Relaxed structures: LiCu2TaSe4

In LiCu2TaSe4, one Se atom in 16 was replaced by Cl or As. All runs used one cell of 32 atoms, in which the atoms and the lattice relaxed.

LiCu2TaSe4 (P-42m), relaxed in r2SCAN (VASP):
{"group": "P-42m", "cell": {"a": 5.66, "c": 6.253}, "sites": [["Cu", "2f", 0, 0.5, 0.5], ["Li", "1a", 0, 0, 0], ["Se", "4n", 0.247, 0.247, 0.726], ["Ta", "1c", 0, 0, 0.5]]}

Cl substituting for Se in LiCu2TaSe4 (P-42m), 1 in 16, spin-polarized, relaxed in r2SCAN (VASP):
32
Lattice="5.6878 5.6878 6.3409 -5.6446 5.6071 -6.3067 -5.6503 -5.6503 6.2726" pbc="T T T"
Cu -2.699 5.465 -2.831
Se -4.316 4.161 -1.68
Li -5.713 0.051 -0.018
Cl 1.258 1.258 1.48
Se -1.301 -1.301 1.615
Se -4.23 1.394 1.697
Se 1.437 7.065 1.731
Se -7.071 -1.374 1.75
Se -1.33 4.223 1.784
Ta -5.606 0 3.13
Cu -2.775 -0.048 3.063
Cu -5.606 2.814 3.138
Cu -2.787 5.653 3.132
Cu -0.005 8.52 3.097
Ta 0.06 0.06 3.208
Ta 0.044 5.689 3.164
Cu -0.142 2.945 3.476
Se -4.2 -1.432 4.498
Se -4.212 4.249 4.542
Se -1.389 7.095 4.533
Se -1.446 1.328 4.627
Se -6.975 1.38 4.61
Se 1.423 4.32 4.644
Li -5.556 -0.068 6.288
Li 0.019 0.019 6.318
Se -1.376 -1.376 8.035
Se 1.424 1.424 8.006
Cu -2.793 0.038 9.445
Ta 0.032 0.032 9.432
Cu 0.046 2.857 9.438
Se -1.358 1.432 10.849
Li 0.048 0.048 12.547

Cl substituting for Se in LiCu2TaSe4 (P-42m), 1 in 16, spin-polarized, relaxed in PBEsol (VASP):
32
Lattice="5.6238 5.6238 6.2708 -5.5694 5.5336 -6.2382 -5.588 -5.588 6.2056" pbc="T T T"
Cu -2.701 5.425 -2.857
Se -4.246 4.088 -1.642
Li -5.615 0.02 -0.026
Cl 1.277 1.277 1.53
Se -1.299 -1.299 1.594
Se -7.01 -1.387 1.709
Se -4.157 1.386 1.666
Se -1.333 4.147 1.741
Se 1.44 7.001 1.699
Ta -5.549 -0.006 3.089
Cu -2.748 -0.046 3.05
Cu -5.54 2.775 3.098
Cu -2.746 5.569 3.107
Ta 0.049 5.609 3.122
Cu 0.009 8.409 3.083
Ta 0.05 0.05 3.177
Cu -0.108 2.869 3.381
Se -4.146 -1.433 4.47
Se -6.936 1.383 4.544
Se -4.142 4.165 4.513
Se -1.378 7.011 4.502
Se -1.446 1.324 4.596
Se 1.438 4.222 4.576
Li -5.514 -0.045 6.212
Li 0.039 0.039 6.273
Se -1.367 -1.367 7.923
Se 1.434 1.434 7.925
Cu -2.758 0.029 9.336
Ta 0.033 0.033 9.336
Cu 0.036 2.824 9.345
Se -1.368 1.427 10.751
Li 0.078 0.078 12.416

As substituting for Se in LiCu2TaSe4 (P-42m), 1 in 16, spin-polarized, relaxed in r2SCAN (VASP):
32
Lattice="5.6217 5.6217 6.2036 -5.6613 5.7111 -6.249 -5.6715 -5.6715 6.2943" pbc="T T T"
Cu -5.649 2.874 -3.102
Se -4.251 4.287 -1.679
Li 0.003 0.003 0.002
Li -0.07 5.657 -0.027
Se -7.054 -1.437 1.747
Se -1.376 -1.376 1.736
Se -4.274 1.388 1.716
Se -1.477 4.279 1.701
Se 1.348 7.059 1.67
As 1.47 1.47 1.803
Cu -0.057 2.805 3.033
Cu -8.528 -0.017 3.079
Ta -5.664 -0.007 3.136
Cu -2.837 0.012 3.147
Cu -5.691 2.834 3.101
Cu -2.874 5.673 3.147
Ta -0.046 5.669 3.091
Cu -5.66 -2.834 3.192
Ta 0.006 0.006 3.184
Se -7.1 1.401 4.498
Se 1.361 4.232 4.453
Se -4.309 4.265 4.543
Se -1.415 7.062 4.532
Se -4.271 -1.376 4.577
Se -1.424 1.41 4.57
Li -0.054 5.591 6.222
Li -0.03 -0.03 6.25
Se -1.432 -1.432 7.952
Se 1.363 1.363 7.981
Cu -2.877 -0.03 9.35
Ta -0.041 -0.041 9.378
Se -1.446 1.352 10.792

As substituting for Se in LiCu2TaSe4 (P-42m), 1 in 16, spin-polarized, relaxed in PBEsol (VASP):
32
Lattice="5.5566 5.5566 6.1309 -5.5861 5.6444 -6.184 -5.615 -5.615 6.237" pbc="T T T"
Cu -5.58 2.843 -3.074
Se -4.175 4.221 -1.657
Li -0.002 -0.002 0.017
Li -0.037 5.57 -0.035
Se 1.358 6.992 1.638
Se -7 -1.431 1.721
Se -1.388 -1.388 1.701
Se -4.209 1.387 1.692
As 1.451 1.451 1.743
Se -1.46 4.201 1.668
Cu -0.041 2.785 3.029
Cu -5.6 -2.81 3.147
Cu -8.416 -0.012 3.082
Ta -5.597 -0.013 3.109
Cu -2.801 0.006 3.11
Ta 0.006 0.006 3.137
Cu -5.618 2.793 3.087
Cu -2.84 5.601 3.094
Ta -0.043 5.604 3.056
Se 1.362 4.185 4.438
Se -4.195 -1.396 4.529
Se -7.016 1.392 4.491
Se -1.424 1.411 4.527
Se -4.231 4.198 4.506
Se -1.425 7.006 4.476
Li -0.074 5.549 6.149
Li -0.065 -0.065 6.183
Se -1.456 -1.456 7.88
Se 1.344 1.344 7.865
Ta -0.052 -0.052 9.281
Cu -2.851 -0.032 9.271
Se -1.446 1.355 10.69
